Relaxed structures from a DFT study of these cases:
- MoO2Br2 adsorbed on a full inhibitor layer of bis(dimethylamino)dimethylsilane (bound by SiMe2(NMe2)2 + H* → SiC4H12N* + C2H7N; 1.8 per nm²) on amorphous Al2O3 with 7.2 OH per nm²
- the reaction O-H* + MoO2Br2 → O-MoO2Br* + HBr at a full inhibitor layer of bis(dimethylamino)dimethylsilane (bound by SiMe2(NMe2)2 + H* → SiC4H12N* + C2H7N; 1.8 per nm²) on amorphous Al2O3 with 7.2 OH per nm²
- the reaction O-[C4H12NSi]* + MoO2Br2 → O-MoOBr2(O[C4H12NSi])* at a full inhibitor layer of bis(dimethylamino)dimethylsilane (bound by SiMe2(NMe2)2 + H* → SiC4H12N* + C2H7N; 1.8 per nm²) on amorphous Al2O3 with 7.2 OH per nm²
- MoO2Br2 adsorbed on a full inhibitor layer of bis(dimethylamino)dimethylsilane (bound by SiMe2(NMe2)2 + H* → SiC4H12N* + C2H7N; 1.8 per nm²), less one molecule per cell, on amorphous Al2O3 with 7.2 OH per nm²
- the reaction O-H* + MoO2Br2 → O-MoO2Br* + HBr at a full inhibitor layer of bis(dimethylamino)dimethylsilane (bound by SiMe2(NMe2)2 + H* → SiC4H12N* + C2H7N; 1.8 per nm²), less one molecule per cell, on amorphous Al2O3 with 7.2 OH per nm²
- the reaction MoO2Br2 → MoO2Br* + Br* at a full inhibitor layer of bis(dimethylamino)dimethylsilane (bound by SiMe2(NMe2)2 + H* → SiC4H12N* + C2H7N; 1.8 per nm²), less one molecule per cell, on amorphous Al2O3 with 7.2 OH per nm²
- the reaction O-[C4H12NSi]* + MoO2Br2 → O-MoOBr2(O[C4H12NSi])* at a full inhibitor layer of bis(dimethylamino)dimethylsilane (bound by SiMe2(NMe2)2 + H* → SiC4H12N* + C2H7N; 1.8 per nm²), less one molecule per cell, on amorphous Al2O3 with 7.2 OH per nm²

They can include metastable forms and reference structures, such as a clean host or a free molecule. Learned potentials proposed many of the starting structures, and made any amorphous part.

A slab (Al36Br2C8H36MoN2O63Si2), relaxed in r2SCAN+rVV10 with the first 52 atoms held:
150
Lattice="10.3634 0 0 -0.0736 10.699 0 0 0 27.5" pbc="T T F"
H 0.559 4.656 6
H 9.607 0.713 6.199
H 5.632 10.403 6.731
O 0.467 5.129 6.829
O 9.748 10.666 6.761
H 9.216 6.821 7.071
O 5.081 10.394 7.52
H 5.85 3.325 7.611
H 1.074 0.032 7.696
O 8.667 6.339 7.703
O 9.895 2.857 7.856
O 7.309 9.059 7.923
O 7.394 1.112 8.008
O 5.21 2.731 8.013
O 2.407 3.369 8.13
Al 9.449 4.684 8.081
Al 1.776 5.05 8.104
O 2.843 6.349 8.106
Al 8.641 10.293 8.097
O 1.708 0.529 8.281
Al 1.059 2.227 8.485
Al 5.694 1.061 8.626
O 7.882 4.029 8.639
O 9.609 8.793 8.656
Al 8.473 2.212 8.85
Al 5.698 9.097 8.78
Al 8.071 7.672 8.858
O 3.776 9.044 9.201
Al 3.864 3.176 9.336
O 0.419 4.942 9.326
O 9.387 0.712 9.424
Al 3.141 7.388 9.432
O 4.031 1.361 9.509
O 6.329 7.542 9.528
Al 2.936 10.63 9.5
O 5.972 10.427 9.972
Al 6.879 4.149 10.114
O 0.801 2.328 10.245
O 5.134 4.168 10.174
Al 10.305 8.272 10.16
O 1.593 7.613 10.329
O 9.011 7.104 10.36
O 7.605 2.534 10.503
O 2.728 4.054 10.619
Al 0.226 0.58 10.739
O 4.096 6.629 10.674
Al 0.954 4.024 10.781
O 1.936 10.629 10.955
O 7.274 5.504 11.122
Al 5.875 6.843 11.183
O 9.971 9.604 11.252
Al 4.009 4.947 11.604
Al 5.878 10.118 11.631
Al 8.898 5.928 11.707
O 10.081 4.563 11.973
Al 8.014 1.809 12.099
Al 1.991 7.284 12.079
O 9.733 1.313 12.215
O 6.365 8.456 12.195
O 4.383 10.565 12.469
O 6.884 0.53 12.586
O 2.472 5.653 12.574
O 5.239 5.966 12.607
O 0.281 7.443 12.679
Al 2.549 10.429 12.684
O 4.47 3.591 12.792
Al 10.12 9.161 12.911
O 2.733 8.554 13.048
O 2.274 1.513 13.207
O 7.596 3.091 13.208
O 8.641 5.93 13.525
O 0.898 10.275 13.543
Al 0.397 1.262 13.743
Al 3.496 2.54 13.819
Al 5.987 3.368 13.773
Al 9.734 4.377 13.859
Al 7.084 8.55 13.863
Al 5.374 0.245 14.001
O 8.83 8.636 13.963
Al 2.27 5.437 14.311
Al 5.141 6.192 14.3
O 0.117 2.887 14.414
O 5.082 1.914 14.472
Al 9.962 7.076 14.466
O 0.574 5.549 14.586
O 3.509 6.623 14.837
O 6.507 7.18 14.776
O 3.881 10 14.841
O 6.609 10.008 14.815
O 9.344 0.841 14.945
O 2.831 3.848 14.876
O 6.041 4.762 14.885
Al 2.853 8.382 14.933
Al 7.641 5.67 15.087
O 0.977 8.105 15.173
O 8.613 4.185 15.408
H 2.328 3.416 15.599
Al 9.13 2.507 15.676
Al 7.998 10.661 15.738
H 3.73 10.295 15.757
O 8.855 6.776 15.949
H 0.762 8.554 16.001
H 8.574 7.621 16.359
Br 2.29 1.297 16.508
O 7.581 1.602 16.487
O 3.046 8.532 16.684
O 8.473 9.414 16.847
H 4.474 2.745 16.858
H 5.59 4.104 16.953
H 5.571 8.107 17.042
H 0.621 2.137 17.062
H 3.113 5.36 17.233
H 1.415 5.893 17.197
O 10.036 2.424 17.339
C 5.261 3.2 17.456
H 5.209 10.616 17.522
H 5.789 6.44 17.62
H 8.342 4.287 17.726
Si 6.585 1.96 17.774
C 2.35 5.934 17.768
H 8.608 9.565 17.785
C 5.654 7.496 17.94
Si 2.926 7.703 18.062
C 5.797 0.393 18.365
H 4.806 3.474 18.414
H 6.576 7.786 18.461
C 7.896 4.158 18.711
H 6.952 4.707 18.75
H 2.167 5.418 18.716
H 0.725 8.546 18.717
N 4.507 7.683 18.799
H 6.397 10.351 18.789
N 7.671 2.712 19.019
H 5.017 0.608 19.099
O 1.11 1.146 19.203
C 1.703 8.514 19.209
Mo 9.95 1.867 19.252
H 1.986 9.545 19.432
H 8.569 4.583 19.455
H 4.791 5.921 19.973
C 4.667 7.016 20.073
H 1.562 7.976 20.15
Br 8.814 10.562 20.222
H 6.082 3.245 20.34
C 7.01 2.662 20.351
O 10.133 3.096 20.379
H 6.784 1.636 20.628
H 5.553 7.396 20.597
H 3.801 7.194 20.713
H 7.675 3.091 21.1

A slab (Al36BrC8H35MoN2O63Si2), relaxed in r2SCAN+rVV10 with the first 52 atoms held:
148
Lattice="10.3634 0 0 -0.0736 10.699 0 0 0 27.5" pbc="T T F"
H 0.559 4.656 6
H 9.607 0.713 6.199
H 5.632 10.403 6.731
O 0.467 5.129 6.829
O 9.748 10.666 6.761
H 9.216 6.821 7.071
O 5.081 10.394 7.52
H 5.85 3.325 7.611
H 1.074 0.032 7.696
O 8.667 6.339 7.703
O 9.895 2.857 7.856
O 7.309 9.059 7.923
O 7.394 1.112 8.008
O 5.21 2.731 8.013
O 2.407 3.369 8.13
Al 9.449 4.684 8.081
Al 1.776 5.05 8.104
O 2.843 6.349 8.106
Al 8.641 10.293 8.097
O 1.708 0.529 8.281
Al 1.059 2.227 8.485
Al 5.694 1.061 8.626
O 7.882 4.029 8.639
O 9.609 8.793 8.656
Al 8.473 2.212 8.85
Al 5.698 9.097 8.78
Al 8.071 7.672 8.858
O 3.776 9.044 9.201
Al 3.864 3.176 9.336
O 0.419 4.942 9.326
O 9.387 0.712 9.424
Al 3.141 7.388 9.432
O 4.031 1.361 9.509
O 6.329 7.542 9.528
Al 2.936 10.63 9.5
O 5.972 10.427 9.972
Al 6.879 4.149 10.114
O 0.801 2.328 10.245
O 5.134 4.168 10.174
Al 10.305 8.272 10.16
O 1.593 7.613 10.329
O 9.011 7.104 10.36
O 7.605 2.534 10.503
O 2.728 4.054 10.619
Al 0.226 0.58 10.739
O 4.096 6.629 10.674
Al 0.954 4.024 10.781
O 1.936 10.629 10.955
O 7.274 5.504 11.122
Al 5.875 6.843 11.183
O 9.971 9.604 11.252
Al 4.009 4.947 11.604
Al 5.867 10.121 11.642
Al 8.895 5.927 11.706
O 10.071 4.551 11.96
Al 8 1.806 12.091
Al 1.995 7.277 12.085
O 9.725 1.32 12.193
O 6.362 8.458 12.197
O 4.375 10.544 12.517
O 6.874 0.536 12.588
O 2.476 5.647 12.568
O 5.24 5.962 12.606
O 0.285 7.433 12.672
Al 2.537 10.397 12.692
O 4.483 3.597 12.803
Al 10.102 9.136 12.901
O 2.738 8.538 13.079
O 7.595 3.101 13.182
O 2.292 1.443 13.299
O 8.636 5.921 13.516
O 0.876 10.249 13.533
Al 0.359 1.232 13.707
Al 3.505 2.543 13.795
Al 6.003 3.35 13.795
Al 9.718 4.357 13.835
Al 7.081 8.544 13.872
O 8.826 8.611 13.952
Al 5.358 0.228 14.054
Al 2.27 5.397 14.308
Al 5.154 6.169 14.302
O 0.207 2.885 14.376
O 5.063 1.912 14.49
Al 9.961 7.054 14.462
O 0.568 5.528 14.555
O 2.596 3.713 14.809
O 3.514 6.562 14.845
O 6.514 7.163 14.767
O 6.625 10.009 14.829
O 9.353 0.861 14.901
H 1.65 3.342 14.887
O 6.043 4.74 14.905
O 3.885 9.988 14.937
Al 2.856 8.333 14.962
Al 7.652 5.644 15.097
O 0.99 8.069 15.19
O 8.634 4.146 15.352
Al 9.213 2.502 15.734
Al 8.032 10.671 15.748
O 8.865 6.751 15.943
H 3.882 10.084 15.906
H 0.793 8.389 16.079
H 8.593 7.598 16.361
O 7.674 1.574 16.54
O 3.079 8.458 16.713
O 8.539 9.383 16.795
H 5.54 3.829 17.007
H 5.646 8.002 16.961
H 4.545 2.377 17.106
O 10.227 2.493 17.169
H 3.152 5.206 17.203
H 1.476 5.795 17.188
H 5.928 6.334 17.507
C 5.326 2.948 17.611
H 8.333 4.333 17.714
C 2.422 5.815 17.743
H 8.839 9.589 17.687
C 5.771 7.38 17.846
Si 6.812 1.889 17.949
H 5.64 10.384 17.872
Si 3.037 7.562 18.071
H 6.698 7.694 18.343
C 6.214 0.277 18.648
H 4.903 3.28 18.565
O 1.948 1.536 18.736
C 8.023 4.176 18.748
H 2.227 5.306 18.692
N 4.645 7.519 18.734
Mo 0.332 2.036 18.862
H 7.076 4.703 18.92
H 0.865 8.298 18.924
N 7.906 2.736 19.051
H 6.915 10.348 19.084
C 1.892 8.348 19.299
H 5.457 0.467 19.414
H 8.786 4.618 19.39
H 2.136 9.401 19.452
O 0.355 3.355 19.924
H 4.991 5.733 19.851
Br 9.657 10.698 19.869
C 4.851 6.818 19.988
H 1.889 7.85 20.27
C 7.525 2.596 20.467
H 5.741 7.202 20.499
H 7.434 1.547 20.739
H 6.575 3.103 20.687
H 3.999 6.959 20.653
H 8.301 3.046 21.09

A slab (Al36C8H36N2O61Si2), relaxed in r2SCAN+rVV10 with the first 52 atoms held:
145
Lattice="10.3634 0 0 -0.0736 10.699 0 0 0 27.5" pbc="T T F"
H 0.559 4.656 6
H 9.607 0.713 6.199
H 5.632 10.403 6.731
O 0.467 5.129 6.829
O 9.748 10.666 6.761
H 9.216 6.821 7.071
O 5.081 10.394 7.52
H 5.85 3.325 7.611
H 1.074 0.032 7.696
O 8.667 6.339 7.703
O 9.895 2.857 7.856
O 7.309 9.059 7.923
O 7.394 1.112 8.008
O 5.21 2.731 8.013
O 2.407 3.369 8.13
Al 9.449 4.684 8.081
Al 1.776 5.05 8.104
O 2.843 6.349 8.106
Al 8.641 10.293 8.097
O 1.708 0.529 8.281
Al 1.059 2.227 8.485
Al 5.694 1.061 8.626
O 7.882 4.029 8.639
O 9.609 8.793 8.656
Al 8.473 2.212 8.85
Al 5.698 9.097 8.78
Al 8.071 7.672 8.858
O 3.776 9.044 9.201
Al 3.864 3.176 9.336
O 0.419 4.942 9.326
O 9.387 0.712 9.424
Al 3.141 7.388 9.432
O 4.031 1.361 9.509
O 6.329 7.542 9.528
Al 2.936 10.63 9.5
O 5.972 10.427 9.972
Al 6.879 4.149 10.114
O 0.801 2.328 10.245
O 5.134 4.168 10.174
Al 10.305 8.272 10.16
O 1.593 7.613 10.329
O 9.011 7.104 10.36
O 7.605 2.534 10.503
O 2.728 4.054 10.619
Al 0.226 0.58 10.739
O 4.096 6.629 10.674
Al 0.954 4.024 10.781
O 1.936 10.629 10.955
O 7.274 5.504 11.122
Al 5.875 6.843 11.183
O 9.971 9.604 11.252
Al 4.009 4.947 11.604
Al 5.887 10.123 11.647
Al 8.889 5.934 11.703
O 10.05 4.541 11.95
Al 8.017 1.814 12.082
Al 1.988 7.267 12.088
O 9.746 1.323 12.217
O 6.37 8.45 12.205
O 4.379 10.522 12.515
O 6.899 0.552 12.558
O 2.465 5.64 12.553
O 5.241 5.965 12.614
O 0.269 7.424 12.674
Al 2.538 10.379 12.69
O 4.506 3.568 12.763
Al 10.078 9.12 12.897
O 2.729 8.526 13.084
O 7.636 3.12 13.178
O 2.304 1.408 13.334
O 8.613 5.924 13.512
O 0.868 10.21 13.538
Al 0.388 1.186 13.722
Al 3.487 2.58 13.816
Al 6.011 3.333 13.766
Al 9.663 4.351 13.802
Al 7.064 8.526 13.891
O 8.815 8.615 13.976
Al 5.299 0.225 14.063
O 0.291 2.897 14.348
Al 2.267 5.337 14.296
Al 5.138 6.145 14.315
O 5.067 1.913 14.481
O 0.548 5.495 14.526
Al 9.988 7.042 14.473
H 1.243 3.234 14.653
O 2.609 3.717 14.79
O 3.495 6.539 14.837
O 6.492 7.152 14.818
O 6.593 10.027 14.781
O 6.048 4.714 14.903
O 9.395 0.895 14.955
Al 2.837 8.297 14.965
O 3.86 9.964 14.952
Al 7.651 5.625 15.092
O 0.996 8.032 15.249
O 8.656 4.126 15.338
Al 8.063 0.009 15.695
Al 9.201 2.51 15.871
O 8.87 6.729 15.947
H 3.923 10.037 15.918
H 0.799 8.193 16.226
H 8.591 7.586 16.328
O 7.651 1.6 16.51
O 3.196 8.369 16.727
O 8.283 9.407 16.827
H 3.462 1.501 16.85
H 4.423 2.972 16.909
H 1.38 5.617 16.981
O 10.203 2.548 17.275
H 6.256 4.279 17.311
H 0.505 3.231 17.361
H 3.079 5.304 17.378
H 7.514 9.201 17.366
C 4.118 2.106 17.492
H 1.606 10.311 17.562
C 2.168 5.802 17.719
N 5.265 1.341 17.947
Si 6.864 1.963 17.956
Si 2.465 7.634 17.967
N 0.873 8.389 18.025
H 10.265 10.257 18.017
C 6.845 3.817 18.106
H 7.863 4.214 18.063
H 4.204 10.175 18.07
C 0.886 9.841 18.234
H 3.505 2.451 18.338
H 10.143 6.694 18.631
C 4.868 0.162 18.689
H 1.862 5.323 18.654
H 9.265 8.225 18.713
C 10.235 7.752 18.877
H 6.406 4.106 19.064
H 5.663 10.311 19.054
H 8.006 0.112 19.188
C 7.859 1.186 19.318
H 8.852 1.644 19.299
H 1.153 10.112 19.267
H 4.446 7.544 19.449
H 4.25 0.425 19.561
C 3.407 7.865 19.563
H 0.115 7.847 19.947
H 3.414 8.9 19.904
H 7.408 1.355 20.299
H 2.962 7.258 20.356

A slab (Al36Br2C8H36MoN2O63Si2), relaxed in r2SCAN+rVV10 with the first 52 atoms held:
150
Lattice="10.3634 0 0 -0.0736 10.699 0 0 0 27.5" pbc="T T F"
H 0.559 4.656 6
H 9.607 0.713 6.199
H 5.632 10.403 6.731
O 0.467 5.129 6.829
O 9.748 10.666 6.761
H 9.216 6.821 7.071
O 5.081 10.394 7.52
H 5.85 3.325 7.611
H 1.074 0.032 7.696
O 8.667 6.339 7.703
O 9.895 2.857 7.856
O 7.309 9.059 7.923
O 7.394 1.112 8.008
O 5.21 2.731 8.013
O 2.407 3.369 8.13
Al 9.449 4.684 8.081
Al 1.776 5.05 8.104
O 2.843 6.349 8.106
Al 8.641 10.293 8.097
O 1.708 0.529 8.281
Al 1.059 2.227 8.485
Al 5.694 1.061 8.626
O 7.882 4.029 8.639
O 9.609 8.793 8.656
Al 8.473 2.212 8.85
Al 5.698 9.097 8.78
Al 8.071 7.672 8.858
O 3.776 9.044 9.201
Al 3.864 3.176 9.336
O 0.419 4.942 9.326
O 9.387 0.712 9.424
Al 3.141 7.388 9.432
O 4.031 1.361 9.509
O 6.329 7.542 9.528
Al 2.936 10.63 9.5
O 5.972 10.427 9.972
Al 6.879 4.149 10.114
O 0.801 2.328 10.245
O 5.134 4.168 10.174
Al 10.305 8.272 10.16
O 1.593 7.613 10.329
O 9.011 7.104 10.36
O 7.605 2.534 10.503
O 2.728 4.054 10.619
Al 0.226 0.58 10.739
O 4.096 6.629 10.674
Al 0.954 4.024 10.781
O 1.936 10.629 10.955
O 7.274 5.504 11.122
Al 5.875 6.843 11.183
O 9.971 9.604 11.252
Al 4.009 4.947 11.604
Al 5.879 10.118 11.647
Al 8.885 5.931 11.702
O 10.055 4.55 11.945
Al 8.012 1.81 12.085
Al 1.997 7.269 12.082
O 9.742 1.319 12.208
O 6.378 8.459 12.216
O 2.466 5.641 12.547
O 4.379 10.519 12.538
O 6.88 0.554 12.565
O 5.235 5.969 12.62
O 0.291 7.437 12.682
Al 2.536 10.399 12.682
O 4.509 3.561 12.763
Al 10.086 9.128 12.895
O 2.726 8.548 13.07
O 7.635 3.122 13.164
O 2.318 1.407 13.346
O 8.627 5.928 13.51
O 0.864 10.225 13.546
Al 0.371 1.199 13.72
Al 3.502 2.577 13.832
Al 6.019 3.333 13.759
Al 9.683 4.367 13.798
Al 7.087 8.543 13.91
O 8.837 8.601 13.971
Al 5.349 0.219 14.064
O 0.321 2.917 14.305
Al 2.277 5.343 14.291
Al 5.158 6.142 14.333
O 5.079 1.901 14.485
O 0.564 5.515 14.531
Al 9.981 7.046 14.461
H 1.265 3.245 14.621
O 2.634 3.732 14.799
O 3.497 6.57 14.8
O 6.512 7.157 14.807
O 6.656 10.055 14.811
O 9.346 0.959 14.919
O 6.075 4.709 14.888
Al 2.863 8.299 14.916
O 3.949 9.848 15.015
Al 7.661 5.628 15.108
O 1.033 8.049 15.245
O 8.68 4.13 15.323
Al 8.092 0.055 15.776
Al 9.228 2.534 15.879
O 8.888 6.739 15.942
H 4.17 9.934 15.965
H 0.857 8.186 16.186
H 8.605 7.594 16.329
O 7.716 1.642 16.649
H 4.979 3.118 16.723
O 3.078 8.197 16.799
O 8.575 9.454 16.79
H 0.808 3.01 17.134
O 10.342 2.534 17.193
O 4.883 6.169 17.186
H 3.71 2.026 17.292
H 6.781 4.556 17.542
C 4.528 2.686 17.615
H 8.13 9.389 17.64
H 8.506 4.351 17.949
Mo 4.037 7.332 18.048
Br 5.408 9.484 17.956
Si 7.184 2.204 18.164
H 4.083 3.507 18.197
C 7.491 4.043 18.198
N 5.503 1.947 18.398
H 0.036 9.461 18.503
H 8.555 7.678 18.624
H 0.247 4.442 18.892
O 2.616 6.536 18.897
H 9.219 1.389 19.201
H 7.264 4.389 19.212
H 1.581 9.099 19.277
N 0.157 7.548 19.387
C 0.499 8.963 19.362
H 7.899 0.243 19.522
H 4.041 0.943 19.518
C 8.16 1.302 19.459
C 9.094 7.309 19.503
H 8.883 6.243 19.572
C 4.952 1.532 19.674
C 0.678 4.687 19.864
H 1.5 3.99 20.047
Si 1.316 6.421 19.957
H 5.654 0.907 20.224
H 4.688 2.398 20.3
Br 5.294 7.121 20.258
H 0.167 9.484 20.273
H 8.013 1.738 20.449
H 8.661 7.804 20.385
H 10.281 4.497 20.625
C 1.977 6.832 21.641
H 2.377 7.847 21.686
H 2.781 6.155 21.938
H 1.173 6.754 22.378

A slab (Al36Br2C8H36MoN2O63Si2), relaxed in r2SCAN+rVV10 with the first 52 atoms held:
150
Lattice="10.3634 0 0 -0.0736 10.699 0 0 0 27.5" pbc="T T F"
H 0.559 4.656 6
H 9.607 0.713 6.199
H 5.632 10.403 6.731
O 0.467 5.129 6.829
O 9.748 10.666 6.761
H 9.216 6.821 7.071
O 5.081 10.394 7.52
H 5.85 3.325 7.611
H 1.074 0.032 7.696
O 8.667 6.339 7.703
O 9.895 2.857 7.856
O 7.309 9.059 7.923
O 7.394 1.112 8.008
O 5.21 2.731 8.013
O 2.407 3.369 8.13
Al 9.449 4.684 8.081
Al 1.776 5.05 8.104
O 2.843 6.349 8.106
Al 8.641 10.293 8.097
O 1.708 0.529 8.281
Al 1.059 2.227 8.485
Al 5.694 1.061 8.626
O 7.882 4.029 8.639
O 9.609 8.793 8.656
Al 8.473 2.212 8.85
Al 5.698 9.097 8.78
Al 8.071 7.672 8.858
O 3.776 9.044 9.201
Al 3.864 3.176 9.336
O 0.419 4.942 9.326
O 9.387 0.712 9.424
Al 3.141 7.388 9.432
O 4.031 1.361 9.509
O 6.329 7.542 9.528
Al 2.936 10.63 9.5
O 5.972 10.427 9.972
Al 6.879 4.149 10.114
O 0.801 2.328 10.245
O 5.134 4.168 10.174
Al 10.305 8.272 10.16
O 1.593 7.613 10.329
O 9.011 7.104 10.36
O 7.605 2.534 10.503
O 2.728 4.054 10.619
Al 0.226 0.58 10.739
O 4.096 6.629 10.674
Al 0.954 4.024 10.781
O 1.936 10.629 10.955
O 7.274 5.504 11.122
Al 5.875 6.843 11.183
O 9.971 9.604 11.252
Al 4.009 4.947 11.604
Al 5.878 10.121 11.649
Al 8.888 5.932 11.7
O 10.055 4.548 11.946
Al 8.012 1.808 12.086
Al 1.994 7.265 12.077
O 9.741 1.319 12.212
O 6.377 8.463 12.214
O 2.463 5.637 12.544
O 4.381 10.519 12.547
O 6.885 0.549 12.57
O 5.232 5.971 12.621
O 0.283 7.426 12.665
Al 2.537 10.401 12.679
O 4.51 3.559 12.761
Al 10.094 9.122 12.894
O 2.723 8.547 13.061
O 7.636 3.12 13.166
O 2.317 1.407 13.347
O 8.627 5.924 13.509
O 0.866 10.227 13.545
Al 0.37 1.199 13.725
Al 3.503 2.576 13.831
Al 6.018 3.331 13.757
Al 9.683 4.365 13.798
Al 7.089 8.55 13.905
O 8.839 8.601 13.967
Al 5.352 0.216 14.075
O 0.318 2.917 14.307
Al 2.275 5.337 14.286
Al 5.156 6.147 14.336
Al 9.968 7.041 14.449
O 5.079 1.899 14.486
O 0.565 5.521 14.532
H 1.263 3.241 14.629
O 2.633 3.73 14.795
O 3.486 6.572 14.793
O 6.518 7.159 14.79
O 6.661 10.055 14.828
O 9.361 0.948 14.948
O 6.072 4.709 14.884
Al 2.854 8.297 14.904
O 3.953 9.837 15.023
Al 7.656 5.626 15.105
O 1.006 8.074 15.203
O 8.683 4.132 15.326
Al 8.093 0.053 15.803
Al 9.235 2.536 15.888
O 8.879 6.742 15.938
H 0.734 8.495 16.028
H 4.167 9.921 15.976
H 8.583 7.594 16.317
O 7.717 1.65 16.656
H 5.05 3.197 16.666
O 3.026 8.185 16.78
O 8.586 9.45 16.818
O 4.985 6.341 17.109
O -0.007 2.532 17.197
H 0.696 3.18 17.244
H 3.716 2.21 17.273
C 4.574 2.828 17.572
H 6.865 4.621 17.587
H 8.116 9.336 17.65
H 8.591 4.35 17.949
Mo 3.982 7.329 18.03
H 4.185 3.695 18.126
H 10.196 6.955 18.053
H 0.95 9.128 18.1
Br 5.281 9.557 18.07
Si 7.197 2.243 18.162
C 7.573 4.069 18.214
N 5.505 2.054 18.378
H 2.16 10.348 18.514
O 2.657 6.182 18.702
C 1.491 9.588 18.924
C 10.263 6.796 19.131
H 9.181 1.318 19.202
H 7.38 4.406 19.238
H 9.889 5.788 19.325
H 7.793 0.256 19.531
C 8.121 1.297 19.464
H 3.971 1.256 19.553
H 9.583 7.497 19.624
H 0.756 10.085 19.568
C 4.938 1.755 19.679
N 2.261 8.588 19.676
Si 1.624 6.948 19.779
H 5.582 1.087 20.249
Br 5.338 6.922 20.191
H 4.763 2.669 20.268
H 8.003 1.747 20.452
H 3.525 9.997 20.588
C 2.826 9.211 20.88
H 1.457 5.174 21.438
C 1.819 6.205 21.46
H 3.376 8.482 21.469
H 2.037 9.657 21.497
H 2.861 6.191 21.779
H 1.23 6.749 22.202

A slab (Al36Br2C4H25MoNO63Si), relaxed in r2SCAN+rVV10 with the first 52 atoms held:
133
Lattice="10.3634 0 0 -0.0736 10.699 0 0 0 27.5" pbc="T T F"
H 0.559 4.656 6
H 9.607 0.713 6.199
H 5.632 10.403 6.731
O 0.467 5.129 6.829
O 9.748 10.666 6.761
H 9.216 6.821 7.071
O 5.081 10.394 7.52
H 5.85 3.325 7.611
H 1.074 0.032 7.696
O 8.667 6.339 7.703
O 9.895 2.857 7.856
O 7.309 9.059 7.923
O 7.394 1.112 8.008
O 5.21 2.731 8.013
O 2.407 3.369 8.13
Al 9.449 4.684 8.081
Al 1.776 5.05 8.104
O 2.843 6.349 8.106
Al 8.641 10.293 8.097
O 1.708 0.529 8.281
Al 1.059 2.227 8.485
Al 5.694 1.061 8.626
O 7.882 4.029 8.639
O 9.609 8.793 8.656
Al 8.473 2.212 8.85
Al 5.698 9.097 8.78
Al 8.071 7.672 8.858
O 3.776 9.044 9.201
Al 3.864 3.176 9.336
O 0.419 4.942 9.326
O 9.387 0.712 9.424
Al 3.141 7.388 9.432
O 4.031 1.361 9.509
O 6.329 7.542 9.528
Al 2.936 10.63 9.5
O 5.972 10.427 9.972
Al 6.879 4.149 10.114
O 0.801 2.328 10.245
O 5.134 4.168 10.174
Al 10.305 8.272 10.16
O 1.593 7.613 10.329
O 9.011 7.104 10.36
O 7.605 2.534 10.503
O 2.728 4.054 10.619
Al 0.226 0.58 10.739
O 4.096 6.629 10.674
Al 0.954 4.024 10.781
O 1.936 10.629 10.955
O 7.274 5.504 11.122
Al 5.875 6.843 11.183
O 9.971 9.604 11.252
Al 4.009 4.947 11.604
Al 5.89 10.122 11.64
Al 8.888 5.936 11.702
O 10.056 4.561 11.947
Al 8.035 1.802 12.096
Al 1.989 7.291 12.084
O 9.752 1.29 12.228
O 6.37 8.447 12.189
O 2.462 5.654 12.547
O 4.386 10.54 12.486
O 6.888 0.548 12.582
O 5.238 5.967 12.616
O 0.283 7.457 12.692
Al 2.55 10.393 12.685
O 4.49 3.6 12.802
Al 10.084 9.162 12.903
O 2.76 8.527 13.075
O 2.292 1.462 13.207
O 7.629 3.09 13.22
O 8.608 5.932 13.51
O 0.909 10.211 13.552
Al 0.43 1.203 13.78
Al 3.491 2.539 13.775
Al 6.006 3.343 13.792
Al 9.674 4.37 13.809
Al 7.063 8.509 13.867
Al 5.322 0.226 14.036
O 8.812 8.626 13.962
O 0.123 2.885 14.345
Al 2.236 5.413 14.274
Al 5.131 6.149 14.319
O 5.052 1.913 14.487
O 0.535 5.511 14.53
Al 9.98 7.073 14.473
O 2.563 3.721 14.773
O 6.485 7.151 14.802
O 6.565 9.97 14.793
O 9.352 0.807 14.919
H 1.628 3.344 14.852
O 6.034 4.721 14.922
O 3.49 6.538 14.858
O 3.808 10.053 14.88
Al 2.839 8.357 14.96
Al 7.638 5.66 15.101
O 1.037 7.971 15.283
O 8.626 4.184 15.396
Al 9.114 2.492 15.605
Al 7.975 10.625 15.682
O 1.547 1.205 15.826
H 3.796 10.213 15.841
O 8.85 6.778 15.939
O 7.576 1.603 16.287
H 8.553 7.633 16.326
H 1.027 7.713 16.26
H 6.788 1.932 16.723
O 3.213 8.502 16.695
O 8.366 9.403 16.843
H 1.996 5.154 16.968
O 10.149 2.41 17.146
H 0.245 5.272 17.19
H 4.233 5.57 17.27
H 9.171 9.523 17.356
Mo 1.403 1.177 17.536
C 1.213 5.5 17.645
N 1.328 6.937 17.891
O 0.697 10.365 17.891
Br 3.824 1.151 17.968
H 9.86 2.862 17.95
Si 2.968 7.613 18.022
C 4.221 6.228 18.141
H 5.217 6.672 18.235
H 9.68 7.109 18.48
H 1.316 4.924 18.573
C 0.315 7.328 18.872
H 4.053 5.606 19.025
H 0.374 8.392 19.09
C 3.103 8.613 19.586
H 2.41 9.452 19.641
H 4.115 9.013 19.681
Br 1.105 2.359 19.775
H 0.43 6.777 19.817
H 2.921 7.973 20.454
